Relaxed structures: SnNiPF

Hydrostatic pressure was applied to SnNiPF. The atoms and the lattice relaxed at each pressure.

SnNiPF (P4/mmm), at 4 GPa, spin-polarized, relaxed in PBE (VASP):
{"group": "P4/mmm", "cell": {"a": 3.831, "c": 4.462}, "sites": [["F", "1b", 0, 0, 0.5], ["Ni", "1d", 0.5, 0.5, 0.5], ["P", "1c", 0.5, 0.5, 0], ["Sn", "1a", 0, 0, 0]]}

SnNiPF (P4/mmm), at 8 GPa, spin-polarized, relaxed in PBE (VASP):
{"group": "P4/mmm", "cell": {"a": 3.756, "c": 4.434}, "sites": [["F", "1b", 0, 0, 0.5], ["Ni", "1d", 0.5, 0.5, 0.5], ["P", "1c", 0.5, 0.5, 0], ["Sn", "1a", 0, 0, 0]]}

SnNiPF (P4/mmm), at 12 GPa, spin-polarized, relaxed in PBE (VASP):
{"group": "P4/mmm", "cell": {"a": 3.698, "c": 4.407}, "sites": [["F", "1b", 0, 0, 0.5], ["Ni", "1d", 0.5, 0.5, 0.5], ["P", "1c", 0.5, 0.5, 0], ["Sn", "1a", 0, 0, 0]]}
